Relaxed surfaces of BaAl2Sb4 (C2/m)

Miller indices refer to the conventional cell with roughly a = 13.4 Å, b = 4.3 Å, c = 8.8 Å, beta = 109.7°. A slab's termination, or an adsorbate's site, needn't be the most stable one. Unless it was free, the lattice is the bulk crystal's, which may come from another functional.

A (100) slab (8 Al, 4 Ba and 16 Sb atoms), relaxed in r2SCAN+rVV10:
28
Lattice="8.3705 0 0 0 8.559 0 0 0 28.9631" pbc="T T F"
Ba 0 8.449 8.383
Sb 2.088 5.981 9.354
Sb 6.283 5.981 9.354
Sb 2.106 1.773 10.424
Sb 6.265 1.773 10.424
Al 4.185 6.604 10.895
Al 0 6.465 11.04
Al 2.075 4.292 11.444
Al 6.296 4.292 11.444
Sb 0 0.55 11.942
Sb 4.185 0.559 11.939
Sb 4.185 4.873 13.007
Sb 0 4.826 13.116
Ba 2.129 2.259 14.482
Ba 6.242 2.259 14.482
Sb 0 8.251 15.847
Sb 4.185 8.203 15.956
Sb 0 3.968 17.021
Sb 4.185 3.959 17.024
Al 2.075 0.225 17.519
Al 6.296 0.225 17.519
Al 0 6.612 17.923
Al 4.185 6.473 18.068
Sb 2.106 2.745 18.539
Sb 6.265 2.745 18.539
Sb 2.088 7.096 19.609
Sb 6.283 7.096 19.609
Ba 0 4.628 20.58

A (100) slab (4 Al, 2 Ba and 8 Sb atoms), relaxed in r2SCAN+rVV10 with the first 6 atoms held:
14
Lattice="4.1853 0 0 0 8.559 0 0 0 27.493" pbc="T T F"
Al 0 6.558 11
Al 2.093 4.26 11.382
Sb 0 0.554 11.975
Sb 0 4.789 13.011
Ba 2.093 2.259 14.482
Sb 0 8.288 15.952
Ba 0 8.531 8.346
Sb 2.093 6.032 9.308
Sb 2.093 1.781 10.355
Sb 0 3.941 16.909
Al 2.093 0.275 17.632
Al 0 6.47 17.936
Sb 2.093 2.879 18.508
Sb 2.093 7.013 19.567

A (40-1) slab (16 Al, 8 Ba and 32 Sb atoms), relaxed in r2SCAN+rVV10:
56
Lattice="8.3705 0 0 2.0926 16.2515 0 0 0 29.665" pbc="T T F"
Sb 4.181 13.312 8.222
Sb 8.369 13.327 8.217
Ba 2.103 15.955 8.282
Sb 1.94 9.203 8.917
Sb 6.122 9.235 8.858
Al 4.057 10.845 9.147
Al 8.268 10.86 9.138
Al 6.281 13.248 9.884
Al 2.089 13.069 9.958
Sb 6.273 0.604 10.948
Sb 2.104 0.606 10.954
Sb 6.558 10.905 11.267
Ba 4.203 7.845 11.442
Sb 2.394 10.818 11.364
Ba 8.357 7.897 11.481
Sb 2.094 4.921 11.641
Sb 6.293 4.909 11.63
Sb 6.282 15.14 11.846
Sb 2.096 15.122 11.855
Al 2.088 2.527 12.89
Al 6.296 2.52 12.887
Al 4.196 4.744 13.33
Al 8.373 4.763 13.345
Sb 2.115 8.364 14.388
Sb 6.26 8.406 14.378
Sb 4.191 2.364 14.582
Sb 8.375 2.386 14.608
Ba 8.362 15.65 14.835
Ba 4.194 15.653 14.83
Sb 2.089 12.665 15.057
Sb 6.272 12.687 15.083
Sb 4.203 6.645 15.287
Sb 8.349 6.687 15.277
Al 2.09 10.289 16.32
Al 6.267 10.307 16.335
Al 4.167 12.531 16.778
Al 8.376 12.524 16.775
Sb 2.089 16.181 17.81
Sb 6.274 16.162 17.819
Sb 4.17 10.142 18.035
Sb 8.369 10.131 18.024
Ba 2.106 7.155 18.184
Ba 6.261 7.206 18.223
Sb 8.069 4.233 18.301
Sb 3.905 4.146 18.398
Sb 4.19 14.447 18.717
Sb 8.359 14.445 18.711
Al 8.375 1.982 19.707
Al 4.182 1.804 19.781
Al 2.195 4.191 20.527
Al 6.406 4.206 20.518
Sb 8.523 5.848 20.748
Sb 4.341 5.816 20.807
Sb 2.094 1.724 21.448
Sb 6.282 1.739 21.443
Ba 2.082 15.348 21.383

A (20-1) slab (6 Al, 3 Ba and 12 Sb atoms), relaxed in r2SCAN+rVV10 with the first 9 atoms held:
21
Lattice="4.1853 0 0 2.0926 9.1109 0 0 0 34.0951" pbc="T T F"
Sb 4.185 8.479 13.829
Sb 2.093 6.55 14.083
Sb 2.093 3.107 16.236
Al 2.093 0.431 16.35
Ba 4.185 5.918 17.048
Al 4.185 2.295 17.745
Sb 2.093 8.73 17.859
Sb 2.093 5.287 20.012
Sb 4.185 3.358 20.266
Sb 2.093 2.246 9.082
Al 4.185 3.672 10.027
Sb 4.185 6.319 10.024
Ba 2.093 9.092 10.969
Al 2.093 5.541 11.561
Sb 2.093 2.873 11.988
Sb 2.093 8.964 22.107
Al 2.093 6.296 22.534
Ba 2.093 2.745 23.126
Sb 4.185 5.518 24.071
Al 4.185 8.165 24.069
Sb 4.185 0.48 25.013
